Relaxed structures: Im-3m Nb(110) on I41/amd ThSiO4(110)

8 cells of Nb(110) on 2 of ThSiO4(110), with [1-1-1] along [1-1-1]; the film is strained by +4.5% and −0.5% in the plane and −2.9% along its normal. The learned potential PET-MAD placed the film on the substrate, for up to three pairs of terminations. DFT then relaxed up to 6 Å on each side of the interface, with the rest of the substrate held and the rest of the film rigid, and the same atoms of each slab alone.

The interface (Nb40O64Si16Th16), relaxed in r2SCAN+rVV10:
136
Lattice="5.9497 0 0 0.7864 10.7208 0 0 0 44.8" pbc="T T F"
O 4.579 1.268 7.231
O 4.744 4.093 7.222
O 1.997 6.628 7.231
O 2.163 9.453 7.222
Si 4.659 2.683 8.035
Si 2.077 8.043 8.035
Th 0.395 5.359 8.191
Th 3.763 10.72 8.191
O 3.292 2.389 8.974
O 6.023 2.984 8.979
O 0.711 7.75 8.974
O 3.441 8.345 8.979
O 1.335 0.383 9.757
O 2.029 4.983 9.764
O 4.703 5.743 9.757
O 5.397 10.343 9.764
Si 0 0.002 10.636
Th 1.686 2.683 10.631
Si 3.368 5.363 10.636
Th 5.054 8.043 10.631
O 5.761 1.354 11.526
O 3.56 4.014 11.53
O 3.18 6.714 11.526
O 0.978 9.374 11.53
O 2.783 1.359 12.255
O 0.583 4.004 12.252
O 6.151 6.719 12.255
O 3.951 9.364 12.252
Si 2.975 0 13.137
Th 4.659 2.68 13.137
Si 0.393 5.36 13.137
Th 2.077 8.041 13.137
O 4.285 0.41 14.028
O 5.033 4.95 14.028
O 1.703 5.77 14.028
O 2.451 10.311 14.028
O 0.374 2.27 14.765
O 2.994 3.09 14.765
O 3.742 7.631 14.765
O 6.362 8.45 14.765
Th 0 0 15.656
Si 1.684 2.68 15.656
Th 3.368 5.36 15.656
Si 5.052 8.041 15.656
O 1.883 1.322 16.547
O 1.485 4.038 16.547
O 5.251 6.682 16.547
O 4.853 9.399 16.547
O 4.858 1.322 17.284
O 4.46 4.038 17.284
O 2.276 6.682 17.284
O 1.878 9.399 17.284
Th 2.975 0 18.175
Si 4.659 2.68 18.175
Th 0.393 5.36 18.175
Si 2.077 8.041 18.175
O 3.349 2.27 19.066
O 5.969 3.09 19.066
O 0.767 7.631 19.066
O 3.388 8.45 19.066
O 1.31 0.41 19.802
O 2.058 4.95 19.802
O 4.678 5.77 19.802
O 5.426 10.311 19.802
Si 0 0 20.694
Th 1.684 2.68 20.694
Si 3.368 5.36 20.694
Th 5.052 8.041 20.694
O 5.747 1.36 21.58
O 3.567 4.004 21.584
O 3.17 6.717 21.584
O 0.99 9.361 21.58
O 2.758 1.353 22.331
O 0.592 4.006 22.328
O 6.144 6.715 22.328
O 3.978 9.368 22.331
Si 2.975 0 23.229
Th 4.648 2.677 23.208
Si 0.393 5.36 23.223
Th 2.088 8.044 23.207
O 4.283 0.439 24.109
O 5.056 4.934 24.137
O 1.68 5.786 24.137
O 2.454 10.282 24.109
O 0.324 2.29 24.849
O 2.918 3.175 24.777
O 3.818 7.546 24.776
O 6.412 8.431 24.849
Th 0.001 0 25.745
Si 1.663 2.681 25.706
Th 3.368 5.361 25.694
Si 5.073 8.04 25.706
O 1.916 1.272 26.469
O 4.821 9.449 26.467
O 1.508 3.924 26.772
O 5.228 6.797 26.772
Nb 5.855 4.008 28.492
Nb 0.882 6.713 28.491
Nb 2.008 1.147 28.559
Nb 2.949 4.047 28.629
Nb 3.788 6.674 28.628
Nb 4.731 9.571 28.558
Nb 4.96 1.4 28.832
Nb 1.777 9.319 28.831
Nb 0.951 2.702 30.799
Nb 1.876 5.369 30.831
Nb 4.862 5.351 30.831
Nb 5.787 8.017 30.799
Nb 0.001 -0.001 30.937
Nb 3.925 2.727 30.896
Nb 2.813 7.992 30.896
Nb 3.762 10.72 30.967
Nb 1.959 1.339 33.139
Nb 4.934 1.339 33.139
Nb 2.899 4.019 33.139
Nb 5.874 4.019 33.139
Nb 0.865 6.7 33.139
Nb 3.84 6.7 33.139
Nb 1.805 9.38 33.139
Nb 4.78 9.38 33.139
Nb 0.004 0.001 35.429
Nb 2.979 0.001 35.429
Nb 0.945 2.681 35.429
Nb 3.919 2.681 35.429
Nb 1.885 5.361 35.429
Nb 4.86 5.361 35.429
Nb 2.825 8.041 35.429
Nb 5.8 8.041 35.429
Nb 1.964 1.341 37.596
Nb 4.939 1.341 37.596
Nb 2.904 4.021 37.596
Nb 5.879 4.021 37.596
Nb 0.87 6.701 37.596
Nb 3.844 6.701 37.596
Nb 1.81 9.381 37.596
Nb 4.785 9.381 37.596

The strained slab of Im-3m Nb(110) alone (Nb40), relaxed in r2SCAN+rVV10:
40
Lattice="5.9497 0 0 0.7864 10.7208 0 0 0 22.4" pbc="T T F"
Nb 1.959 1.339 6.761
Nb 4.934 1.339 6.761
Nb 2.899 4.019 6.761
Nb 5.874 4.019 6.761
Nb 0.865 6.699 6.761
Nb 3.839 6.699 6.761
Nb 1.805 9.379 6.761
Nb 4.78 9.379 6.761
Nb 0.941 2.679 8.909
Nb 3.916 2.679 8.909
Nb 1.882 5.359 8.909
Nb 4.857 5.359 8.909
Nb 2.822 8.039 8.909
Nb 5.797 8.039 8.909
Nb 0.788 10.719 8.909
Nb 3.762 10.719 8.909
Nb 1.958 1.338 11.198
Nb 4.933 1.338 11.198
Nb 2.899 4.018 11.198
Nb 5.873 4.018 11.198
Nb 0.864 6.698 11.198
Nb 3.839 6.698 11.198
Nb 1.804 9.378 11.198
Nb 4.779 9.378 11.198
Nb 0.004 -0.001 13.489
Nb 2.979 -0.001 13.489
Nb 0.944 2.679 13.489
Nb 3.919 2.679 13.489
Nb 1.884 5.36 13.489
Nb 4.859 5.36 13.489
Nb 2.825 8.04 13.489
Nb 5.8 8.04 13.489
Nb 1.963 1.339 15.656
Nb 4.938 1.339 15.656
Nb 2.904 4.019 15.656
Nb 5.878 4.019 15.656
Nb 0.869 6.7 15.656
Nb 3.844 6.7 15.656
Nb 1.809 9.38 15.656
Nb 4.784 9.38 15.656
